Relaxed structures from a DFT study of these cases:
- H2 adsorbed on amorphous Si3N4 with 4.3 NH2 and 4.3 NH per nm², carrying the product of Ru(chd)(CO)3 → Ru(chd)(CO)2* + CO
- the reaction Ru(chd)(CO)2* + H2 → Ru(chd)(CO)2(H2) (which leaves the surface) on amorphous Si3N4 with 4.3 NH2 and 4.3 NH per nm², carrying the product of Ru(chd)(CO)3 → Ru(chd)(CO)2* + CO
- the reaction Ru(chd)(CO)2* + H2 → RuH(CO)2(chd·H)* (and then RuC8H10O2 leaves to the gas) on amorphous Si3N4 with 4.3 NH2 and 4.3 NH per nm², carrying the product of Ru(chd)(CO)3 → Ru(chd)(CO)2* + CO
- the reaction Ru(chd)(CO)2* + H2 → Ru(chd)(CO)(H2)* + CO (with the co-reactant's H-H bond parted) on amorphous Si3N4 with 4.3 NH2 and 4.3 NH per nm², carrying the product of Ru(chd)(CO)3 → Ru(chd)(CO)2* + CO

They can include metastable forms and reference structures, such as a clean host or a free molecule. Learned potentials proposed many of the starting structures, and made any amorphous part.

A slab (C8H38N46O2RuSi31), relaxed in r2SCAN+rVV10 with the first 39 atoms held:
126
Lattice="10.7284 0 0 0.5929 10.8538 0 0 0 30" pbc="T T F"
H 2.188 4.547 6
H 5.754 2.33 6.18
H 10.494 4.26 6.169
H 3.997 7.335 6.398
H 6.981 8.052 6.418
H 3.483 2.948 6.589
H 6.258 10.457 6.727
H 5.228 4.858 6.786
Si 1.007 4.578 6.898
H 1.956 8.568 7.009
H 10.335 1.802 7.178
N 3.734 6.919 7.282
Si 5.192 1.868 7.478
N 3.711 2.662 7.536
N 8.811 6.255 7.483
H 2.967 10.382 7.474
N 5.474 0.144 7.553
H 8.732 0.884 7.606
H 11.187 8.916 7.608
N 0.959 6.191 7.706
Si 7.428 7.49 7.714
N 8.138 0.096 7.828
Si 4.791 5.75 7.882
Si 2.231 7.385 7.867
N 10.335 8.554 8.019
N 1.193 3.546 8.276
Si 10.277 6.88 8.401
N 3.258 10.443 8.433
Si 10.619 2.415 8.501
N 6.178 6.616 8.522
Si 6.696 0.455 8.708
N 6.376 2.136 8.84
Si 2.89 3.427 8.774
Si 9.291 9.658 8.783
Si 8.696 4.95 8.914
N 7.897 8.588 8.904
N 9.094 3.269 8.985
N 3.942 4.813 9.137
N 2.371 7.853 9.543
Si 2.259 0.797 9.613
N 0.538 1.146 9.569
Si 3.476 9.261 9.637
Si 7.496 3.029 9.848
N 9.789 5.977 9.783
N 7.28 4.75 9.907
N 3.076 2.266 10.001
N 4.976 8.638 9.988
Si 6.624 8.931 10.009
Si 6.406 6.203 10.219
N 7.102 10.533 10.338
N 9.65 10.528 10.303
Si 3.923 5.076 10.827
N 3.406 10.563 10.806
Si 10.527 0.268 10.902
Si 2.005 7.067 11.114
N 4.995 6.274 11.225
N 6.935 7.642 11.151
N 2.312 5.334 11.305
Si 10.043 5.756 11.436
N 7.786 2.452 11.467
Si 8.433 10.294 11.484
Si 3.653 2.445 11.627
N 4.654 3.778 11.612
Si 4.789 7.947 11.631
N 0.957 9.673 11.6
N 0.412 7.04 11.75
N 10.507 4.109 11.768
N 3.081 8.018 12.135
N 4.724 1.247 12.231
N 10.477 1.353 12.291
Si 9.432 2.777 12.27
N 8.971 8.817 12.304
Si 4.336 10.702 12.272
Si 1.416 4.247 12.379
Si 10.642 8.552 12.401
Si 6.438 1.735 12.54
H 5.047 4.043 12.509
N 8.767 6.052 12.537
N 2.218 2.711 12.587
Si 7.893 7.498 12.571
N 5.223 9.286 12.695
Si 2.135 9.351 12.826
N 7.266 0.265 12.856
H 6.184 9.572 12.856
H 8.436 5.257 13.075
Si 1.289 1.4 13.242
N 2.903 10.826 13.303
H 7.6 0 13.77
N 6.26 2.728 13.902
N 9.039 3.284 13.88
N 0.853 8.794 13.865
N 1.205 4.837 13.998
N 6.979 7.425 14.005
H 6.872 3.496 14.122
H 0.675 5.698 14.056
H 6.212 8.031 14.246
H 9.793 3.802 14.318
H 5.393 2.738 14.414
H 8.629 2.629 14.532
H 2.052 4.947 14.543
H 0.971 8.107 14.596
H 7.386 6.988 14.817
N 0.938 1.752 14.929
H 0.584 2.699 15.032
H 0.248 1.119 15.323
H 9.819 10.299 15.342
O 3.997 4.312 15.382
H 3.418 9.984 15.536
H 5.023 0.366 15.7
C 3.463 3.345 15.755
H 9.378 10.658 15.827
C 3.675 10.533 16.432
C 4.283 0.414 16.493
Ru 2.641 1.857 16.492
H 1.757 10.309 17.356
C 2.743 10.749 17.487
C 4.357 1.3 17.639
H 5.194 1.993 17.656
C 1.687 2.827 17.78
O 1.221 3.376 18.682
C 3.24 10.827 18.919
C 3.973 0.747 18.998
H 3.366 9.811 19.312
H 4.777 0.1 19.37
H 1.886 0.449 19.54
H 3.89 1.574 19.707

A slab (C8H38N46O2RuSi31), relaxed in r2SCAN+rVV10 with the first 39 atoms held:
126
Lattice="10.7284 0 0 0.5929 10.8538 0 0 0 30" pbc="T T F"
H 2.188 4.547 6
H 5.754 2.33 6.18
H 10.494 4.26 6.169
H 3.997 7.335 6.398
H 6.981 8.052 6.418
H 3.483 2.948 6.589
H 6.258 10.457 6.727
H 5.228 4.858 6.786
Si 1.007 4.578 6.898
H 1.956 8.568 7.009
H 10.335 1.802 7.178
N 3.734 6.919 7.282
Si 5.192 1.868 7.478
N 3.711 2.662 7.536
N 8.811 6.255 7.483
H 2.967 10.382 7.474
N 5.474 0.144 7.553
H 8.732 0.884 7.606
H 11.187 8.916 7.608
N 0.959 6.191 7.706
Si 7.428 7.49 7.714
N 8.138 0.096 7.828
Si 4.791 5.75 7.882
Si 2.231 7.385 7.867
N 10.335 8.554 8.019
N 1.193 3.546 8.276
Si 10.277 6.88 8.401
N 3.258 10.443 8.433
Si 10.619 2.415 8.501
N 6.178 6.616 8.522
Si 6.696 0.455 8.708
N 6.376 2.136 8.84
Si 2.89 3.427 8.774
Si 9.291 9.658 8.783
Si 8.696 4.95 8.914
N 7.897 8.588 8.904
N 9.094 3.269 8.985
N 3.942 4.813 9.137
N 2.371 7.853 9.543
Si 2.265 0.796 9.617
N 0.542 1.14 9.563
Si 3.487 9.259 9.627
Si 7.5 3.027 9.841
N 9.796 5.969 9.781
N 7.277 4.74 9.898
N 3.075 2.266 10.005
N 4.981 8.624 9.995
Si 6.639 8.917 10.039
Si 6.423 6.199 10.216
N 7.102 10.53 10.344
N 9.646 10.527 10.315
Si 3.922 5.091 10.826
N 3.435 10.558 10.803
Si 10.529 0.27 10.899
Si 1.966 7.063 11.103
N 7.029 7.591 11.104
N 5.011 6.283 11.246
N 2.302 5.339 11.295
Si 10.029 5.748 11.437
N 7.802 2.45 11.457
Si 8.426 10.336 11.508
Si 3.664 2.454 11.628
N 4.649 3.792 11.598
Si 4.708 7.944 11.612
N 0.963 9.676 11.596
N 10.511 4.11 11.779
N 11.108 7.051 11.753
N 3.037 7.991 12.135
N 4.747 1.27 12.244
N 10.506 1.358 12.281
Si 9.444 2.766 12.272
Si 4.388 10.706 12.257
Si 1.421 4.249 12.382
Si 10.638 8.574 12.417
N 8.961 8.858 12.367
H 5.098 4.022 12.48
N 8.741 6.035 12.524
Si 6.463 1.771 12.553
N 2.233 2.72 12.597
Si 7.915 7.513 12.55
N 5.259 9.276 12.59
Si 2.144 9.363 12.817
N 7.395 0.382 12.898
Si 1.312 1.396 13.235
H 8.507 5.295 13.174
N 2.939 10.826 13.292
H 5.775 9.119 13.45
H 7.884 10.676 13.731
N 6.229 2.851 13.841
N 9.058 3.246 13.896
N 0.866 8.816 13.867
N 1.223 4.846 14
N 7.028 7.643 14.035
H 0.728 5.729 14.058
H 6.957 3.456 14.184
H 9.807 3.782 14.321
H 6.359 6.915 14.257
H 5.404 2.813 14.417
H 8.727 2.536 14.537
H 2.069 4.92 14.553
H 0.987 8.141 14.609
H 3.511 7.266 14.755
N 0.944 1.714 14.93
H 7.601 7.808 14.853
H 0.544 2.639 15.047
H 0.275 1.042 15.296
O 4.006 4.293 15.49
H 3.609 7.303 15.493
H 3.44 9.989 15.528
H 5.026 0.398 15.781
C 3.444 3.329 15.832
C 3.668 10.521 16.443
Ru 2.603 1.833 16.531
C 4.264 0.416 16.553
H 1.729 10.253 17.309
C 2.705 10.704 17.477
C 4.293 1.281 17.717
H 5.12 1.983 17.771
C 1.607 2.781 17.804
O 1.121 3.314 18.706
C 3.161 10.758 18.923
C 3.877 0.7 19.055
H 3.296 9.736 19.297
H 4.68 0.063 19.444
H 1.782 0.352 19.534
H 3.756 1.515 19.772

A slab (C8H36N46O2RuSi31), relaxed in r2SCAN+rVV10 with the first 39 atoms held:
124
Lattice="10.7284 0 0 0.5929 10.8538 0 0 0 30" pbc="T T F"
H 2.188 4.547 6
H 5.754 2.33 6.18
H 10.494 4.26 6.169
H 3.997 7.335 6.398
H 6.981 8.052 6.418
H 3.483 2.948 6.589
H 6.258 10.457 6.727
H 5.228 4.858 6.786
Si 1.007 4.578 6.898
H 1.956 8.568 7.009
H 10.335 1.802 7.178
N 3.734 6.919 7.282
Si 5.192 1.868 7.478
N 3.711 2.662 7.536
N 8.811 6.255 7.483
H 2.967 10.382 7.474
N 5.474 0.144 7.553
H 8.732 0.884 7.606
H 11.187 8.916 7.608
N 0.959 6.191 7.706
Si 7.428 7.49 7.714
N 8.138 0.096 7.828
Si 4.791 5.75 7.882
Si 2.231 7.385 7.867
N 10.335 8.554 8.019
N 1.193 3.546 8.276
Si 10.277 6.88 8.401
N 3.258 10.443 8.433
Si 10.619 2.415 8.501
N 6.178 6.616 8.522
Si 6.696 0.455 8.708
N 6.376 2.136 8.84
Si 2.89 3.427 8.774
Si 9.291 9.658 8.783
Si 8.696 4.95 8.914
N 7.897 8.588 8.904
N 9.094 3.269 8.985
N 3.942 4.813 9.137
N 2.371 7.853 9.543
Si 2.265 0.796 9.617
N 0.542 1.14 9.564
Si 3.488 9.259 9.627
Si 7.5 3.027 9.841
N 9.796 5.969 9.781
N 7.278 4.741 9.899
N 3.077 2.265 10.004
N 4.981 8.624 9.996
Si 6.639 8.917 10.04
Si 6.423 6.199 10.216
N 7.103 10.53 10.344
N 9.647 10.527 10.316
Si 3.923 5.091 10.827
N 3.435 10.558 10.803
Si 10.53 0.27 10.901
Si 1.967 7.063 11.103
N 7.03 7.59 11.104
N 5.011 6.283 11.246
N 2.302 5.339 11.295
Si 10.029 5.748 11.435
N 7.802 2.45 11.458
Si 8.427 10.335 11.508
Si 3.665 2.454 11.627
N 4.652 3.792 11.597
Si 4.707 7.943 11.613
N 0.963 9.677 11.598
N 10.508 4.108 11.774
N 11.108 7.051 11.75
N 3.038 7.991 12.137
N 4.747 1.27 12.243
N 10.508 1.358 12.284
Si 9.444 2.765 12.271
Si 4.388 10.706 12.257
Si 1.418 4.249 12.378
Si 10.638 8.573 12.417
N 8.962 8.858 12.368
H 5.096 4.022 12.481
N 8.744 6.036 12.527
Si 7.915 7.512 12.55
Si 6.463 1.77 12.553
N 2.234 2.722 12.593
N 5.26 9.276 12.589
Si 2.144 9.362 12.818
N 7.395 0.381 12.897
Si 1.316 1.399 13.236
H 8.502 5.292 13.17
N 2.939 10.825 13.293
H 5.779 9.12 13.448
H 7.889 10.677 13.733
N 6.225 2.847 13.843
N 9.058 3.243 13.896
N 0.867 8.812 13.868
N 1.204 4.847 13.994
H 0.68 5.714 14.043
N 7.024 7.639 14.033
H 6.954 3.446 14.196
H 6.358 6.906 14.249
H 9.809 3.778 14.321
H 5.405 2.791 14.423
H 8.733 2.529 14.535
H 2.046 4.954 14.545
H 0.987 8.129 14.602
N 0.972 1.726 14.934
H 7.594 7.802 14.853
H 0.56 2.646 15.053
H 0.325 1.045 15.323
O 3.985 4.39 15.434
H 3.541 10.03 15.516
H 5.107 0.485 15.696
C 3.463 3.406 15.778
C 3.781 10.579 16.418
C 4.364 0.499 16.488
Ru 2.677 1.887 16.493
H 1.87 10.285 17.337
C 2.842 10.756 17.474
C 4.406 1.379 17.64
H 5.222 2.097 17.664
C 1.693 2.814 17.788
O 1.219 3.34 18.701
C 3.331 10.841 18.906
C 4.035 0.809 18.995
H 3.494 9.827 19.292
H 4.86 0.192 19.372
H 1.959 0.43 19.529
H 3.917 1.631 19.705

A slab (C8H38N46O2RuSi31), relaxed in r2SCAN+rVV10 with the first 39 atoms held:
126
Lattice="10.7284 0 0 0.5929 10.8538 0 0 0 30" pbc="T T F"
H 2.188 4.547 6
H 5.754 2.33 6.18
H 10.494 4.26 6.169
H 3.997 7.335 6.398
H 6.981 8.052 6.418
H 3.483 2.948 6.589
H 6.258 10.457 6.727
H 5.228 4.858 6.786
Si 1.007 4.578 6.898
H 1.956 8.568 7.009
H 10.335 1.802 7.178
N 3.734 6.919 7.282
Si 5.192 1.868 7.478
N 3.711 2.662 7.536
N 8.811 6.255 7.483
H 2.967 10.382 7.474
N 5.474 0.144 7.553
H 8.732 0.884 7.606
H 11.187 8.916 7.608
N 0.959 6.191 7.706
Si 7.428 7.49 7.714
N 8.138 0.096 7.828
Si 4.791 5.75 7.882
Si 2.231 7.385 7.867
N 10.335 8.554 8.019
N 1.193 3.546 8.276
Si 10.277 6.88 8.401
N 3.258 10.443 8.433
Si 10.619 2.415 8.501
N 6.178 6.616 8.522
Si 6.696 0.455 8.708
N 6.376 2.136 8.84
Si 2.89 3.427 8.774
Si 9.291 9.658 8.783
Si 8.696 4.95 8.914
N 7.897 8.588 8.904
N 9.094 3.269 8.985
N 3.942 4.813 9.137
N 2.371 7.853 9.543
Si 2.265 0.796 9.617
N 0.542 1.141 9.564
Si 3.488 9.259 9.627
Si 7.5 3.027 9.841
N 9.796 5.969 9.781
N 7.278 4.74 9.899
N 3.077 2.265 10.004
N 4.981 8.624 9.996
Si 6.639 8.917 10.04
Si 6.423 6.199 10.216
N 7.103 10.53 10.344
N 9.647 10.527 10.316
Si 3.923 5.091 10.827
N 3.435 10.558 10.803
Si 10.53 0.271 10.901
Si 1.967 7.063 11.103
N 7.031 7.59 11.104
N 5.011 6.283 11.246
N 2.302 5.339 11.295
Si 10.028 5.748 11.436
N 7.801 2.45 11.458
Si 8.427 10.335 11.508
Si 3.665 2.454 11.627
N 4.652 3.792 11.597
Si 4.707 7.943 11.613
N 0.963 9.677 11.598
N 10.508 4.108 11.776
N 11.108 7.051 11.75
N 3.038 7.991 12.137
N 4.747 1.27 12.243
N 10.508 1.358 12.285
Si 9.444 2.765 12.272
Si 4.388 10.706 12.256
Si 1.418 4.249 12.378
Si 10.638 8.573 12.417
N 8.962 8.858 12.368
H 5.096 4.022 12.482
N 8.743 6.036 12.527
Si 6.463 1.77 12.553
N 2.234 2.722 12.593
Si 7.915 7.513 12.55
N 5.26 9.276 12.589
Si 2.144 9.362 12.818
N 7.395 0.381 12.897
Si 1.316 1.398 13.235
H 8.503 5.292 13.172
N 2.939 10.825 13.292
H 5.779 9.12 13.448
H 7.888 10.677 13.732
N 6.226 2.846 13.844
N 9.057 3.242 13.897
N 0.867 8.812 13.868
N 1.204 4.848 13.994
H 0.675 5.711 14.043
N 7.026 7.642 14.034
H 6.953 3.448 14.195
H 9.809 3.775 14.323
H 6.362 6.909 14.255
H 5.404 2.792 14.422
H 8.729 2.528 14.535
H 2.048 4.963 14.542
H 0.989 8.128 14.601
N 0.972 1.727 14.933
H 7.596 7.813 14.853
H 0.567 2.651 15.051
H 0.319 1.052 15.322
O 3.982 4.39 15.422
H 3.516 10.033 15.51
H 5.092 0.474 15.661
C 3.462 3.407 15.771
C 3.772 10.577 16.41
C 4.361 0.492 16.463
Ru 2.679 1.886 16.489
H 1.874 10.291 17.355
C 2.85 10.757 17.478
C 4.423 1.372 17.614
H 5.243 2.086 17.626
C 1.688 2.805 17.785
H 4.245 4.28 18.598
O 1.199 3.321 18.697
C 3.36 10.841 18.904
C 4.067 0.806 18.975
H 4.6 4.821 18.964
H 4.895 0.189 19.344
H 3.527 9.826 19.285
H 1.998 0.431 19.538
H 3.96 1.632 19.682

A slab (C8H38N46O2RuSi31), relaxed in r2SCAN+rVV10 with the first 39 atoms held:
126
Lattice="10.7284 0 0 0.5929 10.8538 0 0 0 30" pbc="T T F"
H 2.188 4.547 6
H 5.754 2.33 6.18
H 10.494 4.26 6.169
H 3.997 7.335 6.398
H 6.981 8.052 6.418
H 3.483 2.948 6.589
H 6.258 10.457 6.727
H 5.228 4.858 6.786
Si 1.007 4.578 6.898
H 1.956 8.568 7.009
H 10.335 1.802 7.178
N 3.734 6.919 7.282
Si 5.192 1.868 7.478
N 3.711 2.662 7.536
N 8.811 6.255 7.483
H 2.967 10.382 7.474
N 5.474 0.144 7.553
H 8.732 0.884 7.606
H 11.187 8.916 7.608
N 0.959 6.191 7.706
Si 7.428 7.49 7.714
N 8.138 0.096 7.828
Si 4.791 5.75 7.882
Si 2.231 7.385 7.867
N 10.335 8.554 8.019
N 1.193 3.546 8.276
Si 10.277 6.88 8.401
N 3.258 10.443 8.433
Si 10.619 2.415 8.501
N 6.178 6.616 8.522
Si 6.696 0.455 8.708
N 6.376 2.136 8.84
Si 2.89 3.427 8.774
Si 9.291 9.658 8.783
Si 8.696 4.95 8.914
N 7.897 8.588 8.904
N 9.094 3.269 8.985
N 3.942 4.813 9.137
N 2.371 7.853 9.543
Si 2.265 0.796 9.617
N 0.542 1.139 9.563
Si 3.488 9.259 9.627
Si 7.5 3.027 9.841
N 9.796 5.969 9.781
N 7.277 4.74 9.898
N 3.075 2.266 10.005
N 4.981 8.624 9.996
Si 6.639 8.917 10.04
Si 6.424 6.199 10.216
N 7.102 10.53 10.344
N 9.646 10.526 10.315
Si 3.922 5.091 10.827
N 3.435 10.558 10.803
Si 10.529 0.27 10.899
Si 1.967 7.062 11.104
N 7.03 7.59 11.104
N 5.012 6.282 11.246
N 2.301 5.339 11.295
Si 10.029 5.748 11.436
N 7.801 2.45 11.457
Si 8.427 10.336 11.508
Si 3.664 2.454 11.628
N 4.65 3.792 11.598
Si 4.707 7.943 11.613
N 0.963 9.676 11.597
N 10.51 4.109 11.777
N 11.108 7.051 11.753
N 3.038 7.991 12.137
N 4.747 1.27 12.244
N 10.506 1.358 12.281
Si 9.444 2.766 12.271
Si 4.388 10.706 12.257
Si 1.42 4.249 12.38
Si 10.638 8.574 12.418
N 8.962 8.859 12.368
H 5.099 4.021 12.48
N 8.742 6.036 12.525
Si 7.916 7.513 12.55
Si 6.463 1.771 12.553
N 2.233 2.72 12.596
N 5.26 9.276 12.589
Si 2.144 9.362 12.817
N 7.395 0.382 12.897
Si 1.312 1.396 13.234
H 8.507 5.294 13.174
N 2.94 10.825 13.293
H 5.778 9.12 13.448
H 7.886 10.677 13.732
N 6.228 2.851 13.841
N 9.058 3.246 13.895
N 0.867 8.815 13.868
N 1.217 4.844 13.998
N 7.028 7.643 14.034
H 0.718 5.724 14.055
H 6.957 3.454 14.185
H 9.807 3.784 14.32
H 6.361 6.911 14.255
H 5.405 2.81 14.418
H 8.727 2.537 14.536
H 2.062 4.921 14.552
H 0.985 8.136 14.607
N 0.941 1.712 14.928
H 7.6 7.808 14.853
H 0.533 2.635 15.043
H 0.274 1.036 15.291
O 3.983 4.303 15.484
H 3.409 9.979 15.543
H 5.004 0.371 15.785
C 3.436 3.332 15.827
Ru 2.596 1.835 16.528
C 3.64 10.515 16.454
C 4.244 0.4 16.559
H 1.699 10.272 17.323
C 2.679 10.714 17.486
C 4.282 1.271 17.718
H 5.117 1.965 17.766
C 1.609 2.792 17.797
O 1.12 3.332 18.695
C 3.136 10.775 18.932
C 3.862 0.701 19.059
H 3.255 9.755 19.315
H 4.658 0.054 19.447
H 1.763 0.386 19.537
H 3.753 1.519 19.774
H 1.634 2.484 21.375
H 1.885 2.08 21.945

A slab (C8H36N46O2RuSi31), relaxed in r2SCAN+rVV10 with the first 39 atoms held:
124
Lattice="10.7284 0 0 0.5929 10.8538 0 0 0 30" pbc="T T F"
H 2.188 4.547 6
H 5.754 2.33 6.18
H 10.494 4.26 6.169
H 3.997 7.335 6.398
H 6.981 8.052 6.418
H 3.483 2.948 6.589
H 6.258 10.457 6.727
H 5.228 4.858 6.786
Si 1.007 4.578 6.898
H 1.956 8.568 7.009
H 10.335 1.802 7.178
N 3.734 6.919 7.282
Si 5.192 1.868 7.478
N 3.711 2.662 7.536
N 8.811 6.255 7.483
H 2.967 10.382 7.474
N 5.474 0.144 7.553
H 8.732 0.884 7.606
H 11.187 8.916 7.608
N 0.959 6.191 7.706
Si 7.428 7.49 7.714
N 8.138 0.096 7.828
Si 4.791 5.75 7.882
Si 2.231 7.385 7.867
N 10.335 8.554 8.019
N 1.193 3.546 8.276
Si 10.277 6.88 8.401
N 3.258 10.443 8.433
Si 10.619 2.415 8.501
N 6.178 6.616 8.522
Si 6.696 0.455 8.708
N 6.376 2.136 8.84
Si 2.89 3.427 8.774
Si 9.291 9.658 8.783
Si 8.696 4.95 8.914
N 7.897 8.588 8.904
N 9.094 3.269 8.985
N 3.942 4.813 9.137
N 2.371 7.853 9.543
Si 2.263 0.794 9.616
N 0.539 1.135 9.561
Si 3.488 9.26 9.629
Si 7.5 3.029 9.838
N 9.796 5.969 9.781
N 7.275 4.74 9.894
N 3.074 2.262 9.999
N 4.982 8.628 10.005
Si 6.642 8.915 10.043
Si 6.426 6.2 10.216
N 7.104 10.53 10.346
N 9.644 10.518 10.32
Si 3.921 5.095 10.826
N 3.429 10.559 10.807
Si 10.527 0.262 10.896
Si 1.962 7.063 11.105
N 7.042 7.586 11.099
N 5.013 6.284 11.247
N 2.296 5.339 11.285
Si 10.024 5.749 11.435
N 7.8 2.457 11.458
Si 8.423 10.335 11.517
Si 3.662 2.45 11.62
N 4.638 3.794 11.599
Si 4.706 7.943 11.618
N 0.961 9.677 11.613
N 10.505 4.109 11.772
N 11.103 7.051 11.757
N 3.037 7.985 12.144
N 4.749 1.27 12.231
N 10.499 1.358 12.27
Si 9.441 2.769 12.268
Si 4.391 10.705 12.259
Si 1.417 4.243 12.366
Si 10.634 8.573 12.43
N 8.954 8.861 12.385
Si 6.459 1.776 12.541
H 5.099 4.001 12.483
N 8.726 6.023 12.512
N 2.221 2.707 12.578
Si 7.912 7.507 12.556
N 5.271 9.277 12.587
Si 2.146 9.355 12.832
N 7.393 0.393 12.904
Si 1.303 1.379 13.206
H 8.553 5.312 13.212
N 2.946 10.821 13.304
H 5.689 9.108 13.496
H 7.841 10.683 13.73
N 6.208 2.905 13.802
N 9.09 3.225 13.91
N 0.869 8.804 13.879
N 1.236 4.815 13.986
N 7.028 7.605 14.04
H 0.763 5.701 14.113
H 6.987 3.427 14.173
H 9.849 3.742 14.347
H 6.473 6.807 14.321
H 8.705 2.533 14.539
H 5.517 2.654 14.495
H 2.061 4.805 14.579
H 0.988 8.117 14.611
H 7.542 7.946 14.841
N 0.917 1.61 14.923
H 10.736 2.025 15.084
H 0.909 0.692 15.362
H 3.557 6.344 15.432
H 4.669 4.161 15.543
O 4.552 0.632 15.736
C 3.768 1.495 15.678
Ru 2.457 2.778 16.001
C 3.916 4.361 16.3
C 3.414 5.735 16.322
C 1.149 3.092 17.333
C 2.819 6.263 17.401
H 2.475 7.293 17.381
C 3.892 3.584 17.479
H 4.664 2.833 17.612
O 0.429 2.937 18.231
H 1.51 5.151 18.627
C 2.56 5.464 18.635
C 3.48 4.241 18.776
H 4.415 4.563 19.254
H 3.029 3.516 19.458
H 2.66 6.098 19.52

A slab (C7H38N46ORuSi31), relaxed in r2SCAN+rVV10 with the first 39 atoms held:
124
Lattice="10.7284 0 0 0.5929 10.8538 0 0 0 30" pbc="T T F"
H 2.188 4.547 6
H 5.754 2.33 6.18
H 10.494 4.26 6.169
H 3.997 7.335 6.398
H 6.981 8.052 6.418
H 3.483 2.948 6.589
H 6.258 10.457 6.727
H 5.228 4.858 6.786
Si 1.007 4.578 6.898
H 1.956 8.568 7.009
H 10.335 1.802 7.178
N 3.734 6.919 7.282
Si 5.192 1.868 7.478
N 3.711 2.662 7.536
N 8.811 6.255 7.483
H 2.967 10.382 7.474
N 5.474 0.144 7.553
H 8.732 0.884 7.606
H 11.187 8.916 7.608
N 0.959 6.191 7.706
Si 7.428 7.49 7.714
N 8.138 0.096 7.828
Si 4.791 5.75 7.882
Si 2.231 7.385 7.867
N 10.335 8.554 8.019
N 1.193 3.546 8.276
Si 10.277 6.88 8.401
N 3.258 10.443 8.433
Si 10.619 2.415 8.501
N 6.178 6.616 8.522
Si 6.696 0.455 8.708
N 6.376 2.136 8.84
Si 2.89 3.427 8.774
Si 9.291 9.658 8.783
Si 8.696 4.95 8.914
N 7.897 8.588 8.904
N 9.094 3.269 8.985
N 3.942 4.813 9.137
N 2.371 7.853 9.543
Si 2.259 0.797 9.612
N 0.538 1.141 9.566
Si 3.485 9.261 9.633
Si 7.499 3.028 9.841
N 9.799 5.965 9.785
N 7.276 4.74 9.896
N 3.074 2.263 9.997
N 4.982 8.645 10.033
Si 6.645 8.91 10.042
Si 6.422 6.2 10.216
N 7.101 10.527 10.345
N 9.643 10.535 10.317
Si 3.921 5.093 10.823
N 3.42 10.563 10.802
Si 10.53 0.263 10.904
Si 1.959 7.065 11.109
N 7.039 7.583 11.091
N 5.006 6.284 11.235
N 2.294 5.338 11.283
Si 10.015 5.751 11.447
N 7.798 2.458 11.464
Si 8.421 10.341 11.511
Si 3.669 2.45 11.613
N 4.646 3.794 11.594
Si 4.708 7.934 11.636
N 0.956 9.664 11.596
N 10.501 4.11 11.8
N 11.1 7.048 11.767
N 4.748 1.262 12.215
N 3.032 7.982 12.154
Si 4.388 10.699 12.242
N 10.515 1.351 12.293
Si 9.443 2.755 12.28
Si 1.424 4.24 12.362
Si 10.616 8.575 12.424
N 8.938 8.858 12.357
H 5.102 4.011 12.477
N 8.725 6.031 12.535
Si 6.454 1.77 12.551
N 2.238 2.713 12.582
Si 7.888 7.508 12.563
N 5.277 9.265 12.623
Si 2.131 9.355 12.829
N 7.403 0.397 12.906
H 8.465 5.265 13.144
Si 1.331 1.386 13.232
N 2.945 10.81 13.29
H 5.292 9.111 13.624
H 7.817 10.672 13.715
N 6.175 2.878 13.828
N 9.052 3.206 13.917
N 0.842 8.832 13.87
N 1.286 4.846 13.993
H 0.866 5.769 14.045
N 6.994 7.469 14.037
H 6.958 3.367 14.235
H 9.79 3.759 14.34
H 8.781 2.455 14.54
H 5.445 2.648 14.488
H 2.171 4.883 14.487
H 6.874 8.309 14.582
H 7.206 6.701 14.656
H 0.93 8.212 14.661
N 1.022 1.746 14.936
H 0.68 2.699 15.027
H 0.321 1.124 15.327
O 5.406 10.793 15.253
C 3.913 0.552 15.674
H 3.758 4.16 15.815
H 1.286 4.121 16.451
Ru 2.672 1.547 16.562
C 3.392 3.621 16.681
H 1.785 0.229 16.901
C 2.026 3.652 17.092
H 5.215 2.579 17.167
C 4.194 2.757 17.497
H 3.131 0.692 17.794
C 1.637 2.886 18.195
H 0.573 2.789 18.382
C 4.024 2.821 19.003
C 2.541 2.744 19.4
H 4.47 3.755 19.365
H 4.587 2.007 19.464
H 2.324 1.804 19.908
H 2.301 3.543 20.112
